Relaxed structures: Fm-3m Ag(111) on R-3m NaErS2(0001)

7 cells of Ag(111) on 4 of NaErS2(0001), with [12-3] along [1-210]; the film is strained by +2.5% and +2.5% in the plane and −1.7% along its normal. The learned potential PET-MAD placed the film on the substrate, for up to three pairs of terminations. DFT then relaxed up to 6 Å on each side of the interface, with the rest of the substrate held and the rest of the film rigid, and the same atoms of each slab alone.

The interface (Ag35Er12Na12S24), relaxed in r2SCAN+rVV10:
83
Lattice="-7.828 0 0 3.914 -6.7792 0 0 0 44.8" pbc="T T F"
Na -1.984 -3.405 7.064
Na -3.941 -0.015 7.064
S -0.007 -4.523 8.43
S -1.964 -1.134 8.43
S -3.913 -4.517 8.484
S -5.87 -1.127 8.484
Er -1.98 -5.661 10.014
Er 1.971 -5.643 9.965
Er -3.937 -2.271 10.014
Er 0.014 -2.253 9.965
S 0.017 -6.767 11.516
S -1.94 -3.377 11.516
S 1.937 -3.4 11.521
S -0.02 -0.01 11.521
Na -3.914 -4.519 13.299
Na 0 -4.519 13.299
Na -5.871 -1.13 13.299
Na -1.957 -1.13 13.299
S -1.957 -5.649 15.075
S 1.957 -5.649 15.075
S -3.914 -2.26 15.075
S 0 -2.26 15.075
Er -1.957 -3.39 16.572
Er 1.957 -3.39 16.572
Er -3.914 0 16.572
Er 0 0 16.572
S -3.914 -4.519 18.069
S 0 -4.519 18.069
S -5.871 -1.13 18.069
S -1.957 -1.13 18.069
Na -1.957 -5.649 19.845
Na 1.957 -5.649 19.845
Na -3.914 -2.26 19.845
Na 0 -2.26 19.845
S -3.913 -6.775 21.632
S -5.871 -3.383 21.629
S -1.969 -3.39 21.649
S -3.925 -0.002 21.649
Er -3.945 -4.53 23.145
Er 0.015 -4.504 23.134
Er -5.898 -1.142 23.145
Er -1.942 -1.114 23.139
S -1.983 -5.655 24.625
S 1.959 -5.638 24.64
S -3.933 -2.269 24.634
S 0.01 -2.247 24.644
Na -0.023 -6.769 25.989
Na -1.941 -3.391 25.989
Ag -3.84 -5.791 28.38
Ag 1.721 -3.891 28.372
Ag -0.494 -1.95 28.409
Ag -1.052 -4.878 28.5
Ag -3.337 -2.874 28.508
Ag -5.55 -0.975 28.472
Ag -2.682 -0.013 28.553
Ag 2.316 -5.458 30.744
Ag -2.747 -4.529 30.747
Ag 0.072 -3.551 30.734
Ag -7.235 -0.632 30.727
Ag -0.502 -6.474 30.773
Ag -5.007 -2.587 30.751
Ag -2.158 -1.638 30.773
Ag -2.184 -6.141 33.039
Ag 0.612 -5.172 33.039
Ag -4.42 -4.204 33.039
Ag -1.625 -3.235 33.039
Ag 1.171 -2.267 33.039
Ag -3.861 -1.298 33.039
Ag -1.066 -0.33 33.039
Ag -3.86 -5.823 35.352
Ag -1.064 -4.855 35.352
Ag 1.731 -3.886 35.352
Ag -3.301 -2.918 35.352
Ag -0.505 -1.949 35.352
Ag -5.538 -0.981 35.352
Ag -2.742 -0.012 35.352
Ag -0.505 -6.465 37.665
Ag 2.291 -5.496 37.665
Ag -2.742 -4.528 37.665
Ag 0.054 -3.559 37.665
Ag -4.978 -2.591 37.665
Ag -2.183 -1.623 37.665
Ag -7.215 -0.654 37.665

The strained slab of Fm-3m Ag(111) alone (Ag35), relaxed in r2SCAN+rVV10:
35
Lattice="-7.828 0 0 3.914 -6.7792 0 0 0 22.4" pbc="T T F"
Ag -3.872 -5.812 6.586
Ag -1.079 -4.843 6.583
Ag 1.716 -3.878 6.586
Ag -3.314 -2.909 6.584
Ag -0.52 -1.938 6.586
Ag -5.551 -0.97 6.583
Ag -2.756 0 6.587
Ag -0.515 -6.459 8.893
Ag 2.28 -5.493 8.894
Ag -2.752 -4.524 8.891
Ag 0.045 -3.553 8.892
Ag -4.99 -2.584 8.891
Ag -2.195 -1.618 8.892
Ag -7.227 -0.646 8.892
Ag -2.194 -6.137 11.191
Ag 0.602 -5.168 11.191
Ag -4.43 -4.2 11.191
Ag -1.635 -3.231 11.191
Ag 1.161 -2.263 11.191
Ag -3.871 -1.294 11.191
Ag -1.076 -0.326 11.191
Ag -3.87 -5.819 13.504
Ag -1.075 -4.851 13.504
Ag 1.721 -3.882 13.504
Ag -3.311 -2.914 13.504
Ag -0.515 -1.946 13.504
Ag -5.548 -0.977 13.504
Ag -2.752 -0.009 13.504
Ag -0.515 -6.461 15.817
Ag 2.28 -5.493 15.817
Ag -2.752 -4.524 15.817
Ag 0.044 -3.556 15.817
Ag -4.988 -2.587 15.817
Ag -2.193 -1.619 15.817
Ag -7.225 -0.65 15.817
